Relaxed crystal structures

Re2AgB3 (P-3m1), relaxed in r2SCAN+rVV10:
{"group": "P-3m1", "cell": {"a": 2.875, "c": 18.22}, "sites": [["B", "2d", "1/3", "2/3", 0.0198], ["Re", "2d", "1/3", "2/3", 0.8973], ["B", "2d", "1/3", "2/3", 0.1869], ["B", "2d", "1/3", "2/3", 0.774], ["Re", "2d", "1/3", "2/3", 0.3043], ["Ag", "2d", "1/3", "2/3", 0.5649]]}

Re2Os3Ag (P-6m2), relaxed in r2SCAN+rVV10:
{"group": "P-6m2", "cell": {"a": 2.749, "c": 13.421}, "sites": [["Ag", "1a", 0, 0, 0], ["Os", "2h", "1/3", "2/3", 0.1822], ["Re", "2g", 0, 0, 0.3362], ["Os", "1d", "1/3", "2/3", 0.5]]}

Ta2AgB3 (P-3m1), relaxed in r2SCAN+rVV10:
{"group": "P-3m1", "cell": {"a": 3.089, "c": 16.465}, "sites": [["B", "2d", "1/3", "2/3", 0.0004], ["Ta", "2c", 0, 0, 0.1005], ["B", "2d", "1/3", "2/3", 0.201], ["B", "2d", "1/3", "2/3", 0.7989], ["Ta", "2c", 0, 0, 0.2932], ["Ag", "2d", "1/3", "2/3", 0.4324]]}

Os2AgB3 (P-3m1), relaxed in r2SCAN+rVV10:
{"group": "P-3m1", "cell": {"a": 2.89, "c": 17.879}, "sites": [["B", "2d", "1/3", "2/3", 0.0209], ["Os", "2d", "1/3", "2/3", 0.8975], ["B", "2d", "1/3", "2/3", 0.1839], ["B", "2d", "1/3", "2/3", 0.7722], ["Os", "2d", "1/3", "2/3", 0.3018], ["Ag", "2d", "1/3", "2/3", 0.5657]]}

Os3AgB2 (P-6m2), relaxed in r2SCAN+rVV10:
{"group": "P-6m2", "cell": {"a": 2.816, "c": 10.545}, "sites": [["Os", "1a", 0, 0, 0], ["B", "2h", "1/3", "2/3", 0.1425], ["Os", "2g", 0, 0, 0.2715], ["Ag", "1f", "2/3", "1/3", 0.5]]}

Re2AgB3 (P-3m1), relaxed in r2SCAN+rVV10:
{"group": "P-3m1", "cell": {"a": 2.879, "c": 54.287}, "sites": [["B", "2d", "1/3", "2/3", 0.0066], ["Re", "2d", "1/3", "2/3", 0.9656], ["B", "2d", "1/3", "2/3", 0.0621], ["B", "2d", "1/3", "2/3", 0.9247], ["Re", "2d", "1/3", "2/3", 0.1032], ["B", "2d", "1/3", "2/3", 0.8692], ["B", "2d", "1/3", "2/3", 0.1442], ["Re", "2d", "1/3", "2/3", 0.8281], ["B", "2d", "1/3", "2/3", 0.1998], ["B", "2d", "1/3", "2/3", 0.7871], ["Re", "2d", "1/3", "2/3", 0.2407], ["B", "2d", "1/3", "2/3", 0.7314], ["B", "2d", "1/3", "2/3", 0.2813], ["Re", "2d", "1/3", "2/3", 0.6902], ["Re", "2d", "1/3", "2/3", 0.3476], ["Ag", "2d", "1/3", "2/3", 0.609], ["Ag", "2c", 0, 0, 0.4344], ["Ag", "2d", "1/3", "2/3", 0.4782]]}

Re2AgB3 (P-3m1), relaxed in PBEsol:
{"group": "P-3m1", "cell": {"a": 2.872, "c": 54.14}, "sites": [["B", "2d", "1/3", "2/3", 0.0066], ["Re", "2d", "1/3", "2/3", 0.9655], ["B", "2d", "1/3", "2/3", 0.0623], ["B", "2d", "1/3", "2/3", 0.9245], ["Re", "2d", "1/3", "2/3", 0.1034], ["B", "2d", "1/3", "2/3", 0.8688], ["B", "2d", "1/3", "2/3", 0.1445], ["Re", "2d", "1/3", "2/3", 0.8277], ["B", "2d", "1/3", "2/3", 0.2002], ["B", "2d", "1/3", "2/3", 0.7866], ["Re", "2d", "1/3", "2/3", 0.2413], ["B", "2d", "1/3", "2/3", 0.7307], ["B", "2d", "1/3", "2/3", 0.282], ["Re", "2d", "1/3", "2/3", 0.6895], ["Re", "2d", "1/3", "2/3", 0.3485], ["Ag", "2d", "1/3", "2/3", 0.6084], ["Ag", "2c", 0, 0, 0.4349], ["Ag", "2d", "1/3", "2/3", 0.4783]]}

Os2AgB3 (P-3m1), relaxed in r2SCAN+rVV10:
{"group": "P-3m1", "cell": {"a": 2.909, "c": 52.931}, "sites": [["B", "2d", "1/3", "2/3", 0.0074], ["Os", "2d", "1/3", "2/3", 0.9656], ["B", "2d", "1/3", "2/3", 0.0615], ["B", "2d", "1/3", "2/3", 0.9237], ["Os", "2d", "1/3", "2/3", 0.1029], ["B", "2d", "1/3", "2/3", 0.8702], ["Os", "2d", "1/3", "2/3", 0.1566], ["B", "2d", "1/3", "2/3", 0.8167], ["B", "2d", "1/3", "2/3", 0.1981], ["Os", "2d", "1/3", "2/3", 0.7752], ["B", "2d", "1/3", "2/3", 0.2515], ["Os", "2d", "1/3", "2/3", 0.7216], ["B", "2d", "1/3", "2/3", 0.3054], ["B", "2d", "1/3", "2/3", 0.6796], ["Os", "2d", "1/3", "2/3", 0.3454], ["Ag", "2d", "1/3", "2/3", 0.6101], ["Ag", "2c", 0, 0, 0.4338], ["Ag", "2d", "1/3", "2/3", 0.478]]}

Ta2AgB3 (Pmmn), relaxed in r2SCAN+rVV10:
{"group": "Pmmn", "origin": 2, "cell": {"a": 3.28, "b": 3.09, "c": 26.291}, "sites": [["Ta", "2a", 0.25, 0.25, 0.0348], ["B", "2a", 0.25, 0.25, 0.9383], ["B", "2b", 0.25, 0.75, 0.9009], ["Ta", "2b", 0.25, 0.75, 0.1334], ["B", "2b", 0.25, 0.75, 0.8325], ["B", "2a", 0.25, 0.25, 0.7988], ["Ta", "2a", 0.25, 0.25, 0.2355], ["B", "2a", 0.25, 0.25, 0.7288], ["B", "2b", 0.25, 0.75, 0.6949], ["Ta", "2b", 0.25, 0.75, 0.3341], ["Ag", "2b", 0.25, 0.75, 0.5942], ["Ag", "2b", 0.25, 0.75, 0.4678]]}

Re2AgB3 (P-3m1), relaxed in r2SCAN+rVV10:
{"group": "P-3m1", "cell": {"a": 2.879, "c": 108.567}, "sites": [["Re", "2d", "1/3", "2/3", 0.0099], ["B", "2d", "1/3", "2/3", 0.9763], ["B", "2d", "1/3", "2/3", 0.0303], ["Re", "2d", "1/3", "2/3", 0.9558], ["B", "2d", "1/3", "2/3", 0.0582], ["B", "2d", "1/3", "2/3", 0.9353], ["Re", "2d", "1/3", "2/3", 0.0787], ["B", "2d", "1/3", "2/3", 0.9074], ["B", "2d", "1/3", "2/3", 0.0992], ["Re", "2d", "1/3", "2/3", 0.887], ["Re", "2d", "1/3", "2/3", 0.1328], ["B", "2d", "1/3", "2/3", 0.8534], ["B", "2d", "1/3", "2/3", 0.1532], ["Re", "2d", "1/3", "2/3", 0.8329], ["B", "2d", "1/3", "2/3", 0.1811], ["B", "2d", "1/3", "2/3", 0.8124], ["Re", "2d", "1/3", "2/3", 0.2016], ["B", "2d", "1/3", "2/3", 0.7845], ["B", "2d", "1/3", "2/3", 0.222], ["Re", "2d", "1/3", "2/3", 0.7641], ["Re", "2d", "1/3", "2/3", 0.2557], ["B", "2d", "1/3", "2/3", 0.7305], ["B", "2d", "1/3", "2/3", 0.276], ["Re", "2d", "1/3", "2/3", 0.7099], ["B", "2d", "1/3", "2/3", 0.3038], ["B", "2d", "1/3", "2/3", 0.6895], ["Re", "2d", "1/3", "2/3", 0.3245], ["B", "2d", "1/3", "2/3", 0.6615], ["B", "2d", "1/3", "2/3", 0.3451], ["Re", "2d", "1/3", "2/3", 0.6418], ["Ag", "2d", "1/3", "2/3", 0.3801], ["Ag", "2c", 0, 0, 0.4018], ["Ag", "2d", "1/3", "2/3", 0.5764], ["Ag", "2d", "1/3", "2/3", 0.4454], ["Ag", "2c", 0, 0, 0.4673], ["Ag", "2d", "1/3", "2/3", 0.5109]]}

Re2AgB3 (P-3m1), relaxed in r2SCAN+rVV10:
{"group": "P-3m1", "cell": {"a": 2.916, "c": 53.386}, "sites": [["B", "2d", "1/3", "2/3", 0.0066], ["Re", "2d", "1/3", "2/3", 0.965], ["B", "2d", "1/3", "2/3", 0.0628], ["B", "2d", "1/3", "2/3", 0.924], ["Re", "2d", "1/3", "2/3", 0.1042], ["B", "2c", 0, 0, 0.1306], ["Re", "2d", "1/3", "2/3", 0.8427], ["B", "2d", "1/3", "2/3", 0.1853], ["B", "2d", "1/3", "2/3", 0.8021], ["Re", "2d", "1/3", "2/3", 0.226], ["B", "2c", 0, 0, 0.2528], ["Re", "2d", "1/3", "2/3", 0.721], ["B", "2d", "1/3", "2/3", 0.3076], ["B", "2d", "1/3", "2/3", 0.6793], ["Re", "2d", "1/3", "2/3", 0.347], ["Ag", "2d", "1/3", "2/3", 0.6091], ["Ag", "2c", 0, 0, 0.4344], ["Ag", "2d", "1/3", "2/3", 0.4781]]}

Re2AgB3 (P-3m1), no spin, relaxed in r2SCAN+rVV10:
{"group": "P-3m1", "cell": {"a": 2.886, "c": 54.205}, "sites": [["B", "2d", "1/3", "2/3", 0.0066], ["Re", "2d", "1/3", "2/3", 0.9655], ["B", "2d", "1/3", "2/3", 0.0623], ["B", "2d", "1/3", "2/3", 0.9246], ["Re", "2d", "1/3", "2/3", 0.1032], ["B", "2d", "1/3", "2/3", 0.87], ["Re", "2d", "1/3", "2/3", 0.1571], ["B", "2d", "1/3", "2/3", 0.8153], ["B", "2d", "1/3", "2/3", 0.198], ["Re", "2d", "1/3", "2/3", 0.7743], ["B", "2d", "1/3", "2/3", 0.2529], ["Re", "2d", "1/3", "2/3", 0.7201], ["B", "2d", "1/3", "2/3", 0.3078], ["B", "2d", "1/3", "2/3", 0.6788], ["Re", "2d", "1/3", "2/3", 0.3474], ["Ag", "2d", "1/3", "2/3", 0.6089], ["Ag", "2c", 0, 0, 0.4345], ["Ag", "2d", "1/3", "2/3", 0.4782]]}
